Relaxed structures from a DFT study of an O vacancy near the interface of amorphous Al2O3 on amorphous InGaZn4O7

They can include metastable forms and reference structures, such as a clean host or a free molecule. Learned potentials proposed many of the starting structures, and made any amorphous part.

A reaction's end (Al52Ga11H2In11O154Zn44), relaxed in r2SCAN:
274
Lattice="11 0 0 0 11 0 0 0 25.5228" pbc="T T T"
Al 3.617 1.344 0.04
Zn 3.569 4.397 0.057
Zn 0.553 1.325 0.223
O 5.528 3.923 0.181
O 8.553 7.753 0.177
Zn 5.077 8.63 0.325
Al 10.676 4.567 0.36
Zn 2.252 6.965 0.372
Ga 6.611 0.483 0.514
Zn 10.505 7.884 0.481
O 6.961 9.708 0.565
In 7.535 5.803 0.658
O 3.204 8.839 0.779
Zn 8.607 2.269 1.435
O 5.983 7.2 1.399
O 2.985 5.601 1.45
O 3.967 1.846 1.7
O 10.417 1.539 1.843
O 6.856 1.34 2.121
O 7.761 3.945 2.075
O 0.865 7.597 2.109
In 7.727 8.437 2.116
O 10.845 4.461 2.151
In 5.701 3.186 2.279
Zn 4.46 6.518 2.384
O 8.634 6.567 2.547
Zn 1.347 5.694 2.585
Zn 2.368 8.891 2.627
Zn 10.729 10.871 2.801
O 9.534 9.345 2.95
O 1.677 10.67 3.031
Ga 3.051 0.943 3.053
Zn 0.328 2.763 3.174
O 4.873 4.874 3.325
In 8.94 4.806 3.635
Zn 10.495 7.69 3.557
O 3.794 7.904 3.626
O 6.947 9.573 3.651
O 2.165 2.43 3.795
O 4.402 10.972 3.826
Zn 6.308 0.611 3.854
O 5.48 2.505 4.389
O 1.952 5.461 4.449
Zn 5.256 8.956 4.447
Ga 8.645 10.009 4.596
O 10.202 3.356 4.716
In 3.427 3.841 4.671
O 10.283 0.155 4.789
Zn 5.74 5.753 4.834
O 0.929 8.372 4.864
O 9.955 6.297 5.02
Zn 2.609 7.296 5.083
Zn 1.016 10.318 5.247
O 7.566 5.013 5.278
O 7.67 0.433 5.35
O 6.357 7.384 5.573
Zn 4.313 0.541 5.698
In 0.38 4.822 5.749
O 8.929 8.632 5.789
Zn 9.443 1.576 5.905
Ga 8.133 6.857 5.91
O 4.651 4.663 6.098
O 2.461 0.253 6.173
In 6.458 3.243 6.177
O 5.063 9.764 6.212
O 1.852 3.585 6.65
In 10.754 7.951 6.618
O 3.279 7.727 6.835
Zn 6.655 10.797 6.911
O 5.416 1.462 7.045
Zn 1.54 1.657 7.015
O 8.211 2.47 7.132
Zn 5.374 8.154 7.248
O 0.591 6.167 7.422
O 0.79 9.526 7.431
Zn 2.859 9.607 7.396
O 10.724 1.493 7.582
O 8.761 6.893 7.729
Zn 4.692 5.12 7.981
O 6.259 4.038 8.209
Zn 2.365 6.794 8.223
O 6.773 9.605 8.422
Zn 9.716 2.877 8.526
Ga 1.994 3.837 8.514
O 5.609 6.758 8.542
Zn 4.252 1.19 8.576
Zn 0.073 10.854 8.629
Zn 7 2.342 8.774
Zn 7.308 5.627 8.848
O 2.575 2.118 8.881
Zn 10.254 5.73 8.934
O 3.868 10.304 8.925
O 3.128 5.129 9.127
In 8.366 8.505 9.164
O 8.802 4.479 9.332
O 0.407 4.018 9.391
O 9.537 10.147 9.672
O 2.361 7.745 9.841
O 5.703 1.393 9.934
O 8.568 2.049 10.051
Zn 5.705 10.225 10.063
O 10.435 7.16 10.235
O 1.179 10.974 10.252
O 7.54 7.074 10.428
Zn 5.534 7.28 10.401
In 2.857 9.613 10.69
Ga 8.567 0.375 10.791
In 2.159 1.7 10.975
Ga 1.079 7.274 11.04
Ga 8.43 3.689 11.087
Zn 3.476 5.112 11.221
O 6.608 3.912 11.342
Zn 0.422 4.419 11.349
O 4.776 8.843 11.252
O 7.199 10.339 11.321
Ga 5.415 2.482 11.38
Zn 10.795 9.996 11.404
O 3.711 3.189 11.491
Zn 8.991 6.949 11.741
O 3.488 0.311 11.83
O 9.618 4.948 11.824
O 4.945 6.144 11.947
O 1.715 5.784 12.028
O 1.2 8.817 12.036
O 0.734 2.686 12.131
O 9.769 0.433 12.165
O 9.415 8.654 12.639
Zn 6.47 5.303 12.771
O 8.468 2.669 12.856
Zn 4.76 7.85 12.985
Zn 7.758 9.589 13.008
O 5.645 1.634 13.118
Ga 10.198 1.997 13.092
Al 4.135 0.537 13.425
O 8.004 6.22 13.606
Zn 0.029 8.588 13.684
Zn 9.665 5.247 13.779
O 3.035 7.536 13.88
Al 2.007 6.081 14.005
Ga 7.122 2.444 14.085
Zn 1.583 2.703 14.139
Zn 4.315 3.263 14.088
O 6.361 8.339 14.112
O 2.741 4.444 14.218
O 0.21 6.659 14.176
O 0.242 1.223 14.334
O 3.202 1.667 14.298
O 6.173 4.079 14.343
O 10.546 3.703 14.388
O 4.263 10.005 14.38
O 7.243 10.669 14.584
O 1.274 9.608 14.831
Al 7.582 7.305 14.966
Al 2.893 8.916 14.954
Al 5.845 9.785 15.273
Al 0.419 0.008 15.505
O 7.847 1.931 15.713
O 9.078 7.799 15.806
Al 8.23 0.234 15.9
O 9.772 10.398 15.897
O 4.353 5.713 16.039
O 1.796 6.019 15.952
Al 0.136 6.692 15.999
Al 10.763 3.741 16.113
Al 2.951 4.484 16.148
Al 5.901 4.783 16.069
O 4.559 3.241 16.184
O 6.815 6.385 16.234
O 1.517 3.283 16.268
O 5.395 0.165 16.626
O 10.09 5.383 16.559
O 3.172 8.418 16.616
O 6.517 8.944 16.698
Al 9.729 8.961 16.945
O 0.942 0.636 16.968
O 7.393 4.139 16.988
O 0.293 8.136 17.04
Al 4.835 1.779 17.135
O 9.854 2.841 17.258
Al 3.527 6.54 17.434
Al 1.679 2.031 17.546
Al 7.964 2.492 17.536
Al 8.551 5.35 17.534
O 7.886 0.144 17.665
Al 6.477 7.51 17.814
Al 1.838 8.605 17.799
O 3.073 4.771 17.943
O 3.322 1.411 18.021
Al 6.287 10.296 17.991
O 6.148 2.364 18.212
O 7.805 6.596 18.549
O 5.018 6.703 18.47
O 2.394 7.212 18.649
O 9.495 9.441 18.657
O 1.739 10.025 18.772
O 1.118 2.954 18.934
Al 10.208 3.096 19.113
O 9.183 4.59 19.095
O 6.193 8.899 19.101
H 4.197 9.914 19.077
Al 3.097 0.054 19.151
O 8.784 1.95 19.154
Al 9.029 0.19 19.257
H 5.782 0.334 19.305
Al 2.514 4.224 19.501
Al 5.723 3.153 19.713
O 6.427 4.758 20.049
O 3.939 3.151 20.096
O 1.121 5.304 20.08
Al 5.171 6.017 20.1
Al 9.943 8.476 20.062
Al 8.167 5.613 20.15
O 10.643 0.277 20.316
O 0.654 8.327 20.271
Al 1.988 6.974 20.361
Al 4.97 8.773 20.439
O 9.271 6.987 20.483
Al 1.054 10.079 20.495
O 3.56 5.604 20.643
O 7.895 10.825 20.594
O 2.416 0.284 20.765
Al 6.294 0.423 20.947
O 10.54 3.053 20.953
O 3.265 8.348 20.99
O 5.907 2.123 21.137
O 5.798 7.277 21.172
Al 0.574 4.382 21.445
O 5.245 10.125 21.535
Al 10.744 1.468 21.699
O 9.534 9.157 21.675
Al 4.239 2.649 21.827
O 8.364 5.523 22.037
O 2.192 3.771 22.056
O 1.823 6.613 22.169
Al 9.021 7.277 22.213
Al 8.489 10.494 22.252
O 0.908 10.069 22.416
Al 3.279 5.34 22.523
Al 2.339 0.302 22.557
O 9.267 1.156 22.594
O 3.928 1.167 22.745
O 4.704 4.089 22.817
Al 2.966 8.065 22.752
O 6.85 0.352 22.918
O 1.088 1.624 22.923
O 10.786 4.801 22.992
Al 5.953 7.254 23.046
O 7.63 7.927 23.02
O 4.2 6.829 23.174
O 10.419 7.465 23.317
Al 5.033 10.594 23.322
O 7.539 3.38 23.419
Al 8.952 4.571 23.358
Al 10.612 9.275 23.426
O 3.246 9.852 23.474
Al 7.897 1.669 23.573
Al 0.814 6.343 23.687
Al 1.652 3.261 23.786
O 8.962 9.947 23.923
Al 6.027 4.237 23.998
O 5.733 8.914 24.028
O 2.277 5.086 24.114
O 6.517 5.902 24.193
O 1.929 7.87 24.233
Al 7.691 8.879 24.554
O 3.029 2.742 24.773
O 5.048 0.436 25.037
Al 2.11 9.57 25.017
O 0.395 3.148 25.118
O 9.066 4.726 25.14
O 0.288 9.521 25.134
O 7.994 1.447 25.288
O 2.171 0.318 25.51
O 0.344 6.135 25.457
